Relaxed surfaces of LiCsK2Ge4 (Pnma)

Miller indices refer to the conventional cell with roughly a = 8.0 Å, b = 10.0 Å, c = 12.6 Å. A slab's termination, or an adsorbate's site, needn't be the most stable one. Unless it was free, the lattice is the bulk crystal's, which may come from another functional.

A (001) slab (4 Cs, 16 Ge, 8 K and 4 Li atoms), relaxed in r2SCAN:
32
Lattice="7.9422 0 0 0 9.9256 0 0 0 27.5438" pbc="T T F"
K 1.45 0.465 8.392
K 1.45 4.498 8.392
Cs 6.596 7.444 9.079
Ge 4.024 2.481 9.312
Ge 2.791 7.444 9.433
Ge 6.217 1.225 9.666
Ge 6.217 3.738 9.666
Li 4.002 0.044 10.656
Li 4.002 4.918 10.656
Ge 1.685 6.19 11.384
Ge 1.685 8.698 11.384
Ge 5.146 2.481 11.675
Ge 3.901 7.444 11.771
Cs 1.117 2.481 12.002
K 6.631 5.543 12.946
K 6.631 9.346 12.946
K 2.66 5.543 14.598
K 2.66 9.346 14.598
Cs 5.088 2.481 15.542
Ge 7.872 7.444 15.773
Ge 1.175 2.481 15.868
Ge 5.656 6.19 16.16
Ge 5.656 8.698 16.16
Li 0.03 0.044 16.888
Li 0.03 4.918 16.888
Ge 2.245 1.225 17.878
Ge 2.245 3.738 17.878
Ge 6.762 7.444 18.111
Ge 0.053 2.481 18.232
Cs 2.624 7.444 18.465
K 5.421 0.465 19.152
K 5.421 4.498 19.152

A (101) slab (8 Cs, 32 Ge, 16 K and 8 Li atoms), relaxed in r2SCAN with the first 22 atoms held:
64
Lattice="9.9256 0 0 0 15.0372 0 0 0 29.8681" pbc="T T F"
K 5.546 7.402 12.728
K 9.342 7.402 12.728
Ge 1.23 1.489 13.239
Ge 3.733 1.489 13.239
Ge 2.481 3.739 13.266
Cs 7.444 0.649 13.379
Ge 1.23 10.292 14.038
Ge 3.733 10.292 14.038
Cs 7.444 10.538 14.853
K 0.583 13.548 14.934
K 4.379 13.548 14.934
K 5.546 3.942 15.252
K 9.342 3.942 15.252
Cs 2.481 6.952 15.333
Ge 6.193 7.198 16.148
Ge 8.695 7.198 16.148
Cs 2.481 1.804 16.807
Ge 6.193 0.964 16.947
Ge 8.695 0.964 16.947
Ge 7.444 13.751 16.92
K 0.583 10.088 17.458
K 4.379 10.088 17.458
K 4.679 2.594 8.465
K 8.752 8.192 8.651
Cs 2.31 11.4 8.722
K 5.003 8.351 9.295
Ge 6.142 11.513 9.35
Ge 8.621 11.558 9.351
Ge 8.665 5.144 10.058
Ge 6.157 5.172 10.092
Ge 7.457 2.921 10.19
Cs 2.306 5.804 10.205
K 9.616 14.986 10.315
K 4.41 14.258 10.967
Ge 2.487 2.219 11.1
Ge 7.42 9.977 11.059
Ge 7.374 12.479 11.426
Li 9.904 3.328 11.646
Li 9.878 11.009 11.726
Li 4.96 3.386 11.79
Li 4.968 10.947 11.774
Ge 2.497 9.278 11.984
Ge 7.421 4.493 12.248
Ge 2.464 11.845 12.394
Ge 7.444 5.647 17.791
Ge 2.481 13.033 17.768
Ge 7.444 8.242 18.116
Li 0.017 6.474 18.427
Li 4.945 6.475 18.427
Li 4.967 14.15 18.48
Li 9.921 14.149 18.479
Ge 2.481 4.957 18.734
Ge 2.481 7.47 18.92
Ge 7.445 0.217 19.054
K 0.062 2.638 19.835
K 4.906 2.642 19.832
Ge 2.481 14.637 19.795
Ge 1.244 12.39 19.987
Ge 3.72 12.39 19.987
Cs 7.444 11.766 20.272
Ge 1.246 6.075 20.758
Ge 3.717 6.075 20.757
Cs 7.444 6.61 21.406
K 2.482 9.454 21.427

A (010) slab (8 Cs, 32 Ge, 16 K and 8 Li atoms), relaxed in r2SCAN:
64
Lattice="7.9422 0 0 0 12.7686 0 0 0 36.2311" pbc="T T F"
Li 7.421 12.402 8.307
K 2.758 2.856 8.955
K 6.87 4.129 9.174
Ge 5.525 0.884 9.295
Ge 1.997 6.062 9.37
Ge 7.919 1.149 10.39
Cs 2.825 11.218 10.362
Cs 6.868 7.901 10.575
Ge 6.623 11.657 10.604
Ge 4.022 5.345 10.767
Ge 2.914 7.638 11.096
Ge 5.75 0.983 11.762
Ge 1.684 5.506 11.886
K 2.638 2.365 12.559
K 6.632 4.108 12.785
Li 7.908 12.702 12.981
Li 3.914 6.329 13.295
K 5.111 10.207 13.575
K 1.274 8.671 13.922
Ge 2.225 11.98 14.157
Ge 6.184 7.113 14.568
Ge 0.026 11.512 15.437
Ge 1.096 1.1 15.493
Cs 5.121 1.324 15.525
Cs 1.133 4.944 15.732
Ge 5.033 5.15 15.792
Ge 3.991 7.516 15.829
Ge 2.258 11.878 16.66
Ge 6.207 7.045 17.073
K 5.317 10.323 17.399
K 1.251 8.725 17.691
Li 0.034 12.732 17.932
Li 3.937 6.348 18.299
K 2.721 2.341 18.54
K 6.597 3.939 18.832
Ge 5.706 0.66 19.158
Ge 1.713 5.494 19.571
Ge 7.923 1.131 20.402
Ge 6.88 11.534 20.439
Cs 2.838 11.329 20.499
Ge 2.875 7.484 20.739
Cs 6.792 7.708 20.706
Ge 3.945 5.128 20.794
Ge 5.73 0.729 21.663
Ge 1.746 5.595 22.074
K 2.698 2.286 22.309
K 6.803 3.823 22.656
Li 0.057 12.714 22.936
Li 4.005 6.318 23.25
K 5.281 10.493 23.446
K 1.333 8.749 23.672
Ge 2.287 11.89 24.345
Ge 6.163 7.367 24.469
Ge 1.057 1.254 25.135
Ge 7.892 11.73 25.465
Ge 5.29 5.273 25.628
Cs 5.045 1.517 25.656
Ge 3.995 7.533 25.841
Cs 1.146 4.834 25.869
Ge 6.388 7.268 26.936
Ge 1.974 12.446 26.861
K 5.043 10.513 27.057
K 1.213 9.24 27.276
Li 4.493 6.018 27.924

A (011) slab (8 Cs, 32 Ge, 16 K and 8 Li atoms), relaxed in r2SCAN:
64
Lattice="7.9422 0 0 0 16.1726 0 0 0 32.0528" pbc="T T F"
Li 0.527 0.65 7.958
Cs 5.04 2.703 9.127
Cs 6.954 10.67 9.191
Ge 1.25 2.584 9.448
Ge 1.995 8.537 9.362
Ge 2.398 0.217 9.509
Ge 2.916 10.854 9.682
K 4.623 13.968 10.004
K 6.933 6.847 10.307
Ge 7.938 0.52 10.516
Ge 4.011 8.822 10.881
K 2.635 5.572 10.952
K 1.186 13.504 11.258
Ge 2.113 1.511 11.602
Ge 1.687 9.701 11.663
Li 7.913 3.049 11.956
Li 3.899 11.145 12.255
Ge 5.649 4.396 12.411
Ge 6.156 12.618 12.695
K 5.312 0.648 12.81
Ge 7.875 5.452 13.235
K 6.608 8.998 13.236
Ge 3.951 13.688 13.468
K 2.655 7.582 14.069
K 1.228 15.786 14.287
Ge 5.651 5.859 14.444
Ge 6.773 3.534 14.571
Ge 6.179 14.114 14.713
Cs 2.792 3.395 14.818
Cs 1.108 11.587 14.949
Ge 5.036 11.812 14.868
Li 7.9 6.003 15.919
Li 3.928 14.267 16.134
Cs 5.079 8.683 17.104
Cs 6.763 0.702 17.235
Ge 1.065 8.458 17.185
Ge 2.208 6.156 17.34
Ge 2.802 0.562 17.481
Ge 1.68 14.41 17.609
K 5.199 4.483 17.766
K 6.626 12.687 17.984
Ge 7.922 6.581 18.585
K 2.637 11.272 18.816
Ge 3.904 14.817 18.818
K 1.341 3.448 19.243
Ge 2.185 7.651 19.358
Ge 1.678 15.873 19.642
Li 7.87 9.124 19.798
Li 3.942 1.048 20.097
Ge 5.658 10.568 20.39
Ge 6.084 2.586 20.451
K 5.157 6.765 20.795
K 6.606 14.697 21.101
Ge 0.04 11.448 21.172
Ge 3.967 3.577 21.536
K 2.962 13.423 21.746
K 0.652 6.302 22.049
Ge 6.887 9.416 22.371
Ge 6.369 3.88 22.544
Ge 5.221 1.513 22.605
Ge 5.966 11.732 22.691
Cs 1.069 1.394 22.925
Cs 2.983 9.599 22.862
Li 4.498 3.447 24.095
